Relaxed point defects in B4C (Cm)

Each is one defect in a periodic cell, named by the atoms that it adds and removes. Nearby atoms may have rearranged, and its site needn't be the most stable one. Unless it was free, the lattice is the bulk crystal's, which may come from another functional.

One interstitial Mn atom (B96C24Mn, charge +3, atomic moments summing to 3.6 μB), loosely relaxed in r2SCAN:
121
Lattice="-4.8624 0 8.8414 -8.7529 -5.5945 -0.0006 8.7529 -5.5945 0.0006" pbc="T T T"
B -4.377 -2.798 0
B 0.864 -9.724 0.519
B 0.866 -7.053 0.516
B 5.246 -6.954 0.528
B -3.456 -6.944 0.509
B -3.506 -4.234 0.528
B 0.797 -4.23 0.467
B 5.296 -4.246 0.51
B 0.802 -1.368 0.463
B -1.98 -9.286 1.346
B -1.978 -7.503 1.343
B -6.324 -6.362 1.329
B 2.398 -4.814 1.33
B -2.006 -3.698 1.345
Mn 2.094 -2.79 1.324
B -2.004 -1.898 1.342
B -0.577 -10.256 1.438
B 3.817 -7.49 1.441
B -4.846 -7.415 1.435
B 2.375 -6.55 1.361
B -0.578 -6.525 1.437
B -0.612 -4.716 1.427
B -6.383 -4.632 1.359
B 3.907 -3.762 1.438
B -4.936 -3.694 1.443
B -0.608 -0.877 1.432
B 0.931 -9.737 2.284
B -3.39 -6.957 2.291
B 0.931 -7.04 2.281
B 5.324 -6.966 2.283
B -7.883 -6.942 2.317
B -3.428 -4.221 2.283
B 0.865 -4.248 2.31
B 5.361 -4.232 2.29
B -2.525 -8.392 2.801
B 1.802 -5.634 2.819
B -6.946 -5.548 2.819
B -2.552 -2.796 2.796
B -4.308 -8.391 2.937
B -0.009 -5.639 2.926
B -8.757 -5.545 2.927
B -4.348 -2.797 2.918
C 1.063 -8.389 3.115
C -3.297 -5.592 3.108
C 5.455 -5.597 3.109
C 1.112 -2.793 3.08
B -0.276 -2.803 3.507
B -0.269 -8.389 3.625
B -4.637 -5.574 3.597
B 4.113 -5.616 3.596
C -1.613 -8.391 4.102
C -5.987 -5.587 4.08
C 2.764 -5.6 4.08
C -1.584 -2.796 4.082
B -6.792 -8.392 4.433
C -5.063 -8.391 4.397
C -9.462 -5.583 4.407
B -2.433 -5.595 4.428
C -0.711 -5.605 4.408
B -6.807 -2.797 4.427
C -5.078 -2.796 4.398
B -2.433 -0.002 4.429
B 2.812 -6.957 4.949
B -5.936 -6.947 4.941
B -5.939 -4.231 4.948
B -1.552 -4.162 4.942
B 2.821 -4.242 4.94
B -1.55 -1.433 4.941
B -1.569 -9.75 4.96
B -1.568 -7.034 4.959
B -4.424 -9.296 5.761
B -7.386 -7.481 5.846
B -4.426 -7.489 5.76
B -8.799 -6.489 5.763
B -0.054 -6.5 5.777
B -8.805 -4.692 5.774
B -0.048 -4.703 5.763
B -4.432 -3.701 5.76
B 1.367 -3.711 5.847
B -4.432 -1.896 5.759
B -3.007 -10.281 5.859
B 1.369 -7.483 5.86
B -3.008 -6.501 5.861
B -3.006 -4.676 5.854
B -7.383 -3.705 5.86
B -3.004 -0.916 5.859
B -1.487 -9.76 6.701
B -5.867 -6.973 6.682
B -1.488 -7.021 6.701
B 2.884 -6.962 6.696
B -5.868 -4.228 6.693
B -1.485 -4.176 6.693
B 2.891 -4.219 6.681
B -1.484 -1.417 6.692
B -4.989 -8.392 7.2
B -9.368 -5.59 7.22
B -0.618 -5.596 7.221
B -5.01 -2.8 7.193
B -6.776 -8.393 7.313
B -11.162 -5.583 7.324
B -2.412 -5.604 7.323
B -6.794 -2.799 7.334
C -1.351 -8.391 7.525
C -5.742 -5.606 7.504
C 3.013 -5.587 7.509
C -1.301 -2.796 7.513
B -2.696 -2.791 7.771
B -2.702 -8.39 7.967
B -7.09 -5.58 7.968
B 1.664 -5.609 7.97
C -4.04 -8.391 8.49
C -8.415 -5.587 8.504
C 0.336 -5.6 8.503
C -4.002 -2.791 8.476
B -4.902 -11.133 8.829
B -9.189 -8.392 8.818
C -7.475 -8.392 8.812
C -11.901 -5.551 8.801
B -4.903 -5.647 8.823
C -3.157 -5.63 8.796
C -7.51 -2.797 8.82

One interstitial Mn atom (B96C24Mn, charge +1, atomic moments summing to 3.6 μB), loosely relaxed in r2SCAN:
121
Lattice="-4.8624 0 8.8414 -8.7529 -5.5945 -0.0006 8.7529 -5.5945 0.0006" pbc="T T T"
B 0.864 -9.733 0.514
B 0.868 -7.05 0.512
B 5.244 -6.955 0.523
B -3.453 -6.945 0.501
B -3.507 -4.233 0.522
B 0.794 -4.199 0.503
B 5.301 -4.243 0.501
B 0.798 -1.396 0.505
B -1.971 -9.284 1.34
B -1.971 -7.5 1.338
B 2.373 -6.548 1.348
B -6.342 -6.363 1.316
B 2.411 -4.825 1.306
B -6.381 -4.64 1.347
B -2.007 -3.7 1.345
B -2.007 -1.895 1.344
B -0.574 -10.258 1.429
B 3.809 -7.492 1.431
B -4.83 -7.414 1.422
B -0.573 -6.524 1.429
B -0.612 -4.723 1.433
B 3.924 -3.77 1.423
B -4.944 -3.694 1.433
Mn 2.156 -2.797 1.409
B -0.611 -0.869 1.436
B -3.386 -9.825 2.279
B 0.932 -9.741 2.273
B -3.385 -6.957 2.28
B 0.934 -7.04 2.271
B 5.315 -6.967 2.274
B -7.884 -6.947 2.301
B -3.436 -4.22 2.273
B 0.865 -4.238 2.298
B -2.52 -8.39 2.795
B -6.947 -5.553 2.802
B 1.806 -5.63 2.799
B -2.567 -2.796 2.791
B -4.301 -8.39 2.915
B -8.751 -5.555 2.919
B 0.002 -5.633 2.917
B -4.357 -2.796 2.907
C 1.069 -8.389 3.104
C -3.295 -5.591 3.103
C 5.457 -5.596 3.104
C 1.042 -2.796 3.126
B -0.264 -8.391 3.607
B -4.639 -5.578 3.582
B 4.113 -5.609 3.585
B -0.311 -2.799 3.579
C -1.603 -8.391 4.096
C -5.986 -5.585 4.073
C 2.766 -5.599 4.072
C -1.635 -2.795 4.091
B -6.81 -8.391 4.436
C -5.068 -8.389 4.386
B 1.943 -8.391 4.42
C -9.461 -5.581 4.401
B -2.432 -5.592 4.427
C -0.707 -5.604 4.4
C -5.08 -2.796 4.394
B -2.433 -0.003 4.428
B 2.815 -6.957 4.945
B -5.936 -6.949 4.935
B -5.935 -4.228 4.944
B 2.818 -4.237 4.933
B -1.565 -9.751 4.952
B -1.561 -7.032 4.95
B -1.565 -4.158 4.953
B -1.563 -1.435 4.953
B -4.424 -9.294 5.753
B -4.423 -7.49 5.751
B 1.366 -7.482 5.849
B -8.808 -6.494 5.764
B -0.054 -6.497 5.765
B -8.808 -4.693 5.763
B -0.054 -4.698 5.763
B -4.426 -3.696 5.766
B -4.427 -1.898 5.764
B -3.005 -10.281 5.85
B -7.382 -7.479 5.85
B -3.004 -6.501 5.85
B -3.006 -4.682 5.856
B -7.386 -3.703 5.851
B 1.372 -3.707 5.853
B -3.006 -0.91 5.859
B -1.49 -9.765 6.696
B -5.861 -6.969 6.678
B -1.488 -7.017 6.694
B 2.883 -6.967 6.689
B -5.868 -4.219 6.688
B -1.487 -4.163 6.696
B 2.893 -4.218 6.678
B -1.487 -1.432 6.696
B -4.984 -8.391 7.193
B -9.369 -5.595 7.209
B -0.615 -5.593 7.209
B -5.004 -2.794 7.202
B -6.765 -8.391 7.314
B -11.165 -5.594 7.316
B -2.412 -5.597 7.314
B -6.794 -2.796 7.32
C -1.354 -8.391 7.518
C -5.735 -5.601 7.503
C 3.019 -5.586 7.504
C -1.341 -2.797 7.506
B -2.701 -8.392 7.971
B -7.081 -5.576 7.963
B 1.673 -5.611 7.964
B -2.631 -2.811 8.187
C -4.041 -8.391 8.484
C -8.409 -5.583 8.493
C 0.345 -5.603 8.493
C -4.072 -2.796 8.485
B -4.888 -11.158 8.828
B -9.182 -8.392 8.798
C -7.461 -8.389 8.807
B -0.488 -8.392 8.837
C -11.907 -5.558 8.798
B -4.888 -5.626 8.826
C -3.154 -5.63 8.795
C -7.511 -2.795 8.815

One interstitial Mn atom (B96C24Mn, charge -1, atomic moments summing to 1.8 μB), loosely relaxed in r2SCAN:
121
Lattice="-4.8624 0 8.8414 -8.7529 -5.5945 -0.0006 8.7529 -5.5945 0.0006" pbc="T T T"
B -4.378 -2.797 0.001
B 4.297 -2.802 0.031
B 0.849 -9.733 0.513
B 0.844 -7.054 0.516
B -3.483 -6.954 0.499
B 5.249 -6.955 0.522
B -3.503 -4.234 0.522
B 0.841 -4.161 0.509
B 5.274 -4.234 0.511
B 0.845 -1.425 0.505
B -1.986 -9.278 1.339
B -2.002 -7.492 1.342
B -6.352 -6.333 1.328
B -1.997 -3.699 1.337
B -1.995 -1.897 1.333
B -0.584 -10.257 1.428
B 3.806 -7.496 1.444
B -4.891 -7.221 1.433
B 2.338 -6.583 1.365
B -0.597 -6.519 1.428
B 2.407 -4.878 1.352
B -0.588 -4.702 1.428
B -6.397 -4.622 1.355
B -4.942 -3.692 1.443
Mn 2.324 -2.814 1.432
B -0.584 -0.888 1.433
B 3.87 -4.031 1.527
B 0.907 -9.737 2.276
B 0.891 -7.051 2.276
B -7.83 -6.966 2.286
B 5.331 -6.962 2.274
B -3.408 -6.946 2.278
B 5.387 -4.26 2.288
B -3.425 -4.22 2.273
B 0.914 -4.218 2.29
B -2.568 -8.39 2.79
B 1.752 -5.655 2.82
B -6.974 -5.538 2.805
B -2.552 -2.795 2.79
B -4.392 -8.386 2.868
B -8.755 -5.567 2.913
B -0.012 -5.623 2.912
B -4.339 -2.795 2.909
C 1.053 -8.394 3.123
C -3.276 -5.582 3.113
C 5.512 -5.613 3.114
C 1.081 -2.794 3.119
B 4.088 -5.456 3.289
B -4.647 -5.619 3.505
B -0.292 -8.394 3.582
B -0.269 -2.803 3.559
C 2.799 -5.59 4.02
C -1.629 -8.391 4.088
C -5.98 -5.583 4.06
C -1.602 -2.797 4.085
B -6.807 -8.39 4.442
C -5.077 -8.385 4.388
B 1.956 -8.384 4.416
C -9.461 -5.583 4.403
B -2.434 -5.588 4.438
C -0.714 -5.605 4.401
C -5.066 -2.79 4.389
B -2.435 -0.016 4.44
B -1.568 -9.751 4.949
B -1.564 -7.034 4.949
B -5.938 -6.945 4.935
B 2.851 -6.935 4.912
B -5.919 -4.227 4.935
B 2.824 -4.246 4.915
B -1.56 -4.156 4.959
B -1.551 -1.439 4.961
B -4.428 -9.296 5.752
B -4.429 -7.493 5.755
B 1.387 -7.471 5.833
B -8.807 -6.489 5.769
B -0.05 -6.501 5.761
B -8.803 -4.687 5.759
B -0.056 -4.703 5.765
B -7.372 -3.698 5.843
B -4.417 -3.694 5.768
B 1.371 -3.713 5.847
B -4.414 -1.897 5.759
B -3.005 -10.284 5.85
B -7.384 -7.478 5.852
B -3.005 -6.502 5.855
B -3.001 -4.682 5.864
B -2.999 -0.913 5.865
B -1.49 -9.765 6.693
B -5.868 -6.968 6.684
B -1.488 -7.019 6.694
B 2.899 -6.963 6.673
B -5.858 -4.214 6.684
B -1.486 -4.16 6.708
B 2.889 -4.224 6.673
B -1.482 -1.438 6.709
B -5 -8.395 7.193
B -9.365 -5.59 7.207
B -0.613 -5.597 7.209
B -4.981 -2.791 7.2
B -6.794 -8.397 7.319
B -11.165 -5.589 7.32
B -2.412 -5.603 7.325
B -6.779 -2.79 7.308
C -1.364 -8.392 7.527
C -5.729 -5.597 7.509
C 3.022 -5.589 7.507
C -1.35 -2.801 7.502
B -2.715 -8.39 7.981
B -7.072 -5.578 7.979
B 1.68 -5.608 7.977
B -2.574 -2.798 8.332
C -4.059 -8.392 8.48
C -8.404 -5.578 8.487
C 0.349 -5.606 8.491
C -4.062 -2.793 8.481
B -4.881 -11.17 8.838
C -7.508 -8.401 8.821
B -4.877 -5.61 8.838
C -3.158 -5.648 8.804
C -11.915 -5.543 8.797
C -7.51 -2.795 8.807

One interstitial Mn atom (B96C24Mn, charge -3), loosely relaxed in r2SCAN:
121
Lattice="-4.8624 0 8.8414 -8.7529 -5.5945 -0.0006 8.7529 -5.5945 0.0006" pbc="T T T"
C -2.613 -8.393 0.018
B 0.013 -5.574 0.005
B -4.38 -2.797 0.006
B 0.014 -0.018 0.006
B 4.024 -2.797 0.199
B 0.846 -9.745 0.527
B -3.487 -6.998 0.524
B 0.851 -7.035 0.527
B 5.249 -6.949 0.525
B -3.502 -4.239 0.523
B 5.268 -4.192 0.53
B 0.845 -4.07 0.524
B 0.844 -1.523 0.527
B -1.964 -9.276 1.339
B -1.965 -7.503 1.337
B -2.002 -3.696 1.327
B -2.002 -1.899 1.324
B -0.588 -10.284 1.426
B 3.806 -7.487 1.449
B 2.336 -6.557 1.372
B -0.587 -6.495 1.427
B -6.352 -6.352 1.386
B 2.398 -4.834 1.384
B -0.59 -4.684 1.431
B -6.419 -4.631 1.37
B -4.947 -3.698 1.449
B -0.592 -0.906 1.432
Mn 2.388 -2.796 1.542
B -4.86 -7.094 1.619
B 3.893 -4.096 1.626
B -3.31 -9.867 2.315
B 0.897 -9.746 2.28
B 0.9 -7.034 2.278
B 5.337 -6.958 2.278
B -3.313 -6.915 2.312
B -3.415 -4.228 2.276
B 0.913 -4.185 2.3
B 0.913 -1.408 2.301
B -2.538 -8.39 2.806
B 1.746 -5.64 2.837
B -7.008 -5.547 2.836
B -2.551 -2.797 2.785
B -4.44 -8.39 2.89
B -8.762 -5.588 2.92
B -0.009 -5.601 2.919
B -4.335 -2.796 2.898
C 1.051 -8.39 3.106
B -4.669 -5.862 3.108
C -3.219 -5.563 3.12
C 5.537 -5.623 3.121
B 4.085 -5.325 3.108
C 1.105 -2.796 3.162
B -0.288 -8.395 3.579
B -0.251 -2.797 3.567
C -5.915 -5.62 3.992
C 2.837 -5.567 3.993
C -1.609 -8.392 4.12
C -1.594 -2.796 4.084
C -5.061 -8.387 4.43
C -9.464 -5.596 4.418
C -0.712 -5.589 4.416
B -6.781 -2.797 4.392
C -5.054 -2.794 4.366
B -6.787 -8.392 4.477
B -2.448 -5.567 4.454
B -2.447 -0.029 4.453
B -5.917 -6.933 4.929
B 2.872 -6.919 4.876
B -5.876 -4.268 4.875
B 2.839 -4.254 4.929
B -1.563 -9.761 4.964
B -1.558 -7.02 4.962
B -1.551 -4.148 4.976
B -1.552 -1.446 4.977
B -4.413 -3.698 5.746
B -4.415 -1.9 5.741
B -4.417 -9.296 5.779
B -4.417 -7.488 5.775
B 1.396 -7.469 5.804
B -8.804 -6.503 5.788
B -0.041 -6.487 5.764
B -8.796 -4.701 5.761
B -0.049 -4.685 5.787
B -7.357 -3.718 5.805
B -2.999 -10.291 5.866
B -7.366 -7.476 5.872
B -2.997 -6.492 5.868
B -2.996 -4.674 5.875
B 1.388 -3.709 5.877
B -2.999 -0.916 5.878
B 2.896 -6.965 6.645
B -5.858 -4.224 6.646
B -1.479 -9.774 6.703
B -5.858 -6.96 6.695
B -1.476 -7.008 6.702
B 2.899 -4.228 6.696
B -1.49 -4.142 6.739
B -1.49 -1.449 6.737
B -4.991 -8.389 7.211
B -9.355 -5.601 7.22
B -0.6 -5.584 7.22
B -5.005 -2.796 7.151
B -11.156 -5.592 7.336
B -2.401 -5.594 7.339
B -6.785 -2.797 7.27
B -6.784 -8.392 7.354
C -1.368 -8.391 7.528
C -5.725 -5.58 7.519
C 3.03 -5.61 7.517
C -1.407 -2.794 7.555
B -2.715 -8.391 7.994
B -7.062 -5.594 8.02
B 1.695 -5.602 8.021
C -4.135 -2.795 8.421
B -2.627 -2.793 8.446
C -4.054 -8.389 8.504
C -8.402 -5.597 8.506
C 0.355 -5.589 8.507
C -3.136 -5.635 8.818
C -11.888 -5.544 8.82
C -7.51 -2.795 8.79

One interstitial Mn atom (B96C24Mn, charge +5, atomic moments summing to 3.6 μB), loosely relaxed in r2SCAN:
121
Lattice="-4.8624 0 8.8414 -8.7529 -5.5945 -0.0006 8.7529 -5.5945 0.0006" pbc="T T T"
B 0.865 -9.728 0.518
B 0.867 -7.053 0.514
B 5.245 -6.954 0.53
B -3.457 -6.935 0.509
B 5.297 -4.255 0.511
B -3.507 -4.231 0.526
B 0.786 -4.208 0.459
B 0.794 -1.383 0.463
B -1.985 -9.283 1.345
B -1.983 -7.504 1.341
B -6.371 -6.373 1.325
B 2.385 -4.818 1.316
B -2.011 -3.695 1.344
Mn 2.093 -2.798 1.324
B -2.01 -1.899 1.344
B -0.576 -10.265 1.44
B -4.83 -7.477 1.441
B 3.818 -7.487 1.441
B -0.574 -6.516 1.439
B 2.375 -6.545 1.359
B -0.619 -4.709 1.429
B -6.377 -4.643 1.36
B -4.936 -3.696 1.44
B 3.923 -3.707 1.445
B -0.618 -0.882 1.432
B 0.932 -9.74 2.286
B -7.89 -6.952 2.314
B 0.934 -7.04 2.281
B 5.322 -6.968 2.285
B -3.391 -6.947 2.297
B -3.429 -4.22 2.281
B 0.858 -4.229 2.311
B 5.361 -4.24 2.298
B -2.519 -8.39 2.81
B -6.948 -5.552 2.822
B 1.806 -5.632 2.816
B -2.557 -2.797 2.797
B -0.012 -5.639 2.924
B -8.765 -5.547 2.928
B -4.353 -2.797 2.916
B -4.291 -8.39 2.955
C 1.065 -8.389 3.107
C -3.298 -5.587 3.107
C 5.453 -5.6 3.109
C 1.125 -2.793 3.078
B -0.285 -2.797 3.467
B -0.269 -8.39 3.617
B -4.639 -5.565 3.595
B 4.11 -5.625 3.593
C -1.61 -8.391 4.107
C -5.989 -5.591 4.079
C 2.76 -5.597 4.078
C -1.579 -2.796 4.079
B -6.788 -8.392 4.429
C -5.06 -8.393 4.398
B 1.941 -8.39 4.418
C -9.464 -5.588 4.404
B -2.434 -5.591 4.42
C -0.711 -5.597 4.403
C -5.084 -2.795 4.391
B -2.434 -0.006 4.421
B -5.932 -6.942 4.939
B 2.808 -6.949 4.944
B -5.942 -4.236 4.94
B -1.548 -4.153 4.936
B 2.824 -4.248 4.939
B -1.546 -1.441 4.937
B -1.568 -9.746 4.958
B -1.565 -7.038 4.956
B -4.426 -9.285 5.761
B -4.428 -7.502 5.757
B -8.804 -6.482 5.765
B -0.06 -6.486 5.774
B -8.81 -4.708 5.773
B -0.049 -4.714 5.762
B -4.44 -3.688 5.752
B -4.442 -1.907 5.753
B -3 -10.296 5.865
B -7.375 -7.491 5.85
B 1.374 -7.494 5.863
B -3 -6.484 5.867
B -2.999 -4.683 5.859
B -7.38 -3.692 5.861
B 1.376 -3.697 5.852
B -2.999 -0.908 5.863
B -1.487 -9.756 6.707
B -5.862 -6.965 6.688
B -1.486 -7.025 6.706
B 2.881 -6.957 6.698
B -5.869 -4.233 6.693
B -1.485 -4.17 6.699
B 2.896 -4.225 6.689
B -1.485 -1.422 6.698
B -4.984 -8.392 7.211
B -9.371 -5.59 7.231
B -0.618 -5.595 7.23
B -5.017 -2.799 7.195
B -6.768 -8.39 7.323
B -11.163 -5.585 7.334
B -2.409 -5.603 7.331
B -6.797 -2.8 7.342
C -1.346 -8.39 7.521
C -5.742 -5.6 7.505
C 3.013 -5.59 7.509
C -1.288 -2.797 7.516
B -2.688 -2.791 7.756
B -2.695 -8.392 7.972
B -7.091 -5.572 7.977
B 1.662 -5.615 7.976
C -4.034 -8.393 8.496
C -8.419 -5.586 8.508
C 0.334 -5.601 8.507
C -3.997 -2.793 8.467
B -4.91 -11.14 8.829
B -9.165 -8.393 8.803
C -7.466 -8.392 8.813
B -0.487 -8.39 8.84
C -11.9 -5.552 8.804
B -4.909 -5.643 8.823
C -3.154 -5.632 8.797
C -7.512 -2.795 8.822

One interstitial Mn atom (B96C24Mn, charge +7, atomic moments summing to 2 μB), loosely relaxed in r2SCAN:
121
Lattice="-4.8624 0 8.8414 -8.7529 -5.5945 -0.0006 8.7529 -5.5945 0.0006" pbc="T T T"
B -4.374 -2.796 -0.001
B 0.789 -4.208 0.447
B 0.857 -9.725 0.52
B 0.861 -7.054 0.514
B 5.244 -6.954 0.53
B -3.456 -6.937 0.514
B 5.299 -4.257 0.512
B -3.506 -4.232 0.528
B 0.797 -1.382 0.455
B -1.979 -9.281 1.345
B -1.982 -7.498 1.345
B -6.372 -6.372 1.325
B 2.387 -4.817 1.317
B -2.011 -3.691 1.344
Mn 2.1 -2.8 1.277
B -2.01 -1.897 1.344
B -0.579 -10.27 1.444
B 3.818 -7.487 1.442
B -0.575 -6.515 1.441
B 2.375 -6.548 1.359
B -0.619 -4.703 1.429
B -6.377 -4.641 1.36
B -4.938 -3.698 1.444
B -0.616 -0.889 1.436
B -4.835 -7.476 1.451
B 3.921 -3.721 1.452
B 0.929 -9.739 2.29
B -7.882 -6.955 2.307
B 0.932 -7.037 2.282
B 5.32 -6.966 2.287
B -3.389 -6.948 2.305
B -3.428 -4.22 2.286
B 0.868 -4.227 2.304
B 5.371 -4.243 2.304
B -2.517 -8.392 2.814
B -6.951 -5.551 2.821
B 1.802 -5.631 2.817
B -2.555 -2.797 2.799
B -8.765 -5.552 2.932
B -0.014 -5.634 2.922
B -4.352 -2.796 2.918
B -4.286 -8.391 2.961
C 1.065 -8.385 3.103
C -3.299 -5.585 3.107
C 5.462 -5.6 3.111
C 1.15 -2.795 3.052
B -0.285 -2.791 3.394
B -0.274 -8.388 3.601
B -4.646 -5.561 3.582
B 4.109 -5.635 3.579
C -1.612 -8.395 4.113
C -5.994 -5.592 4.078
C 2.759 -5.597 4.074
C -1.558 -2.794 4.078
B -6.782 -8.391 4.411
C -5.06 -8.391 4.391
B 1.934 -8.387 4.408
C -9.465 -5.595 4.406
B -2.44 -5.592 4.413
C -0.717 -5.591 4.399
C -5.091 -2.794 4.384
B -2.44 -0.005 4.421
B -5.932 -6.938 4.932
B 2.806 -6.943 4.936
B 2.83 -4.252 4.928
B -5.946 -4.242 4.931
B -1.549 -4.144 4.925
B -1.548 -1.453 4.928
B -1.574 -9.74 4.961
B -1.569 -7.044 4.956
B -4.449 -3.673 5.743
B -4.457 -1.913 5.741
B -4.431 -9.272 5.758
B -7.369 -7.504 5.847
B -4.435 -7.512 5.752
B -8.798 -6.475 5.767
B -0.075 -6.48 5.777
B -8.82 -4.716 5.779
B -0.045 -4.723 5.761
B 1.382 -3.685 5.849
B -2.999 -10.313 5.885
B 1.381 -7.498 5.87
B -2.994 -6.474 5.879
B -2.995 -4.689 5.863
B -7.378 -3.681 5.867
B -2.992 -0.912 5.876
B -1.486 -9.752 6.721
B -5.864 -6.959 6.693
B -1.487 -7.032 6.715
B 2.879 -6.949 6.702
B -5.868 -4.239 6.7
B -1.497 -4.168 6.72
B 2.897 -4.233 6.692
B -1.492 -1.424 6.722
B -4.984 -8.392 7.222
B -9.373 -5.593 7.25
B -0.623 -5.597 7.247
B -5.027 -2.796 7.201
B -6.763 -8.393 7.332
B -2.412 -5.614 7.35
B -11.165 -5.579 7.355
B -6.797 -2.795 7.353
C -1.346 -8.392 7.527
C -5.74 -5.6 7.502
C 3.013 -5.589 7.509
C -1.259 -2.798 7.521
B -2.689 -2.783 7.686
B -2.696 -8.39 7.987
B -7.088 -5.573 7.993
B 1.662 -5.612 7.987
C -3.988 -2.79 8.443
C -4.039 -8.393 8.501
C -8.422 -5.59 8.516
C 0.33 -5.601 8.513
B -4.913 -11.141 8.83
B -9.154 -8.394 8.811
C -7.461 -8.391 8.819
B -4.91 -5.641 8.823
C -3.155 -5.638 8.802
C -11.904 -5.545 8.809
C -7.514 -2.794 8.823

One interstitial Mn atom (B96C24Mn, charge -2, atomic moments summing to 1 μB), loosely relaxed in r2SCAN:
121
Lattice="-4.8624 0 8.8414 -8.7529 -5.5945 -0.0006 8.7529 -5.5945 0.0006" pbc="T T T"
C -2.637 -8.392 0.012
B -0.012 -5.6 0.005
B 8.741 -5.588 0.006
B -4.38 -2.797 0.012
B 4.107 -2.796 0.13
B 0.845 -9.736 0.525
B -3.487 -6.987 0.523
B 0.849 -7.044 0.526
B 5.247 -6.951 0.531
B -3.503 -4.237 0.528
B 5.266 -4.202 0.527
B 0.829 -4.146 0.522
B 0.831 -1.446 0.524
B -1.977 -9.274 1.34
B -1.978 -7.506 1.338
B -2.002 -3.696 1.333
B -2.003 -1.899 1.332
B -0.594 -10.269 1.432
B 2.333 -6.572 1.377
B -0.594 -6.511 1.435
B -6.373 -6.335 1.384
B 2.379 -4.852 1.383
B -0.596 -4.695 1.435
B -6.421 -4.616 1.375
Mn 2.356 -2.796 1.442
B -0.596 -0.896 1.436
B 3.806 -7.491 1.457
B -4.946 -3.694 1.457
B -4.88 -7.119 1.608
B 3.872 -4.07 1.615
B -3.33 -9.866 2.304
B 0.891 -9.738 2.285
B -7.842 -6.98 2.297
B 0.893 -7.043 2.285
B 5.333 -6.958 2.284
B -3.333 -6.915 2.302
B -3.418 -4.228 2.281
B 0.91 -4.206 2.298
B -2.549 -8.391 2.806
B 1.744 -5.649 2.841
B -7.009 -5.537 2.84
B -2.549 -2.796 2.793
B -4.395 -8.391 2.904
B -8.769 -5.572 2.922
B -0.016 -5.617 2.922
B -4.331 -2.796 2.914
C 1.055 -8.391 3.125
B -4.676 -5.837 3.143
C -3.227 -5.57 3.12
C 5.525 -5.615 3.121
B 4.075 -5.348 3.141
C 1.102 -2.796 3.134
B -0.282 -8.392 3.603
B -0.252 -2.799 3.562
C -5.924 -5.609 4.004
C 2.827 -5.577 4.005
C -1.617 -8.392 4.11
C -1.589 -2.796 4.086
C -5.063 -8.388 4.421
C -9.465 -5.584 4.414
C -0.714 -5.602 4.413
B -6.773 -2.796 4.41
C -5.049 -2.794 4.385
B -6.793 -8.392 4.461
B -2.449 -5.576 4.453
B -2.448 -0.021 4.452
B -5.922 -6.934 4.925
B 2.875 -6.924 4.898
B -5.873 -4.262 4.895
B 2.834 -4.253 4.926
B -1.565 -9.756 4.965
B -1.561 -7.026 4.964
B -1.549 -4.157 4.966
B -1.548 -1.437 4.966
B -4.423 -9.296 5.775
B -4.423 -7.488 5.771
B 1.405 -7.475 5.824
B -8.799 -6.487 5.773
B -0.038 -6.5 5.769
B -8.793 -4.689 5.766
B -0.045 -4.702 5.772
B -7.346 -3.712 5.825
B -4.403 -3.698 5.763
B -4.404 -1.899 5.758
B -3.002 -10.288 5.868
B -7.373 -7.474 5.858
B -3 -6.495 5.871
B -2.992 -4.677 5.875
B 1.381 -3.712 5.863
B -2.993 -0.914 5.877
B -1.481 -9.769 6.707
B -5.865 -6.963 6.689
B -1.478 -7.013 6.706
B 2.909 -6.967 6.669
B -5.843 -4.221 6.669
B -1.472 -4.155 6.715
B 2.892 -4.225 6.69
B -1.471 -1.437 6.713
B -5 -8.39 7.207
B -9.354 -5.595 7.217
B -0.599 -5.591 7.218
B -4.965 -2.796 7.196
B -6.795 -8.392 7.34
B -11.156 -5.594 7.336
B -2.401 -5.594 7.338
B -6.768 -2.798 7.297
C -1.367 -8.392 7.535
C -5.732 -5.59 7.518
C 3.02 -5.6 7.517
C -1.336 -2.795 7.494
B -2.717 -8.39 7.99
B -7.071 -5.591 8.009
B 1.682 -5.602 8.008
B -2.538 -2.793 8.354
C -4.058 -8.389 8.496
C -8.407 -5.594 8.509
C 0.348 -5.593 8.511
C -4.046 -2.795 8.484
C -3.149 -5.637 8.822
C -11.902 -5.546 8.822
C -7.508 -2.795 8.802
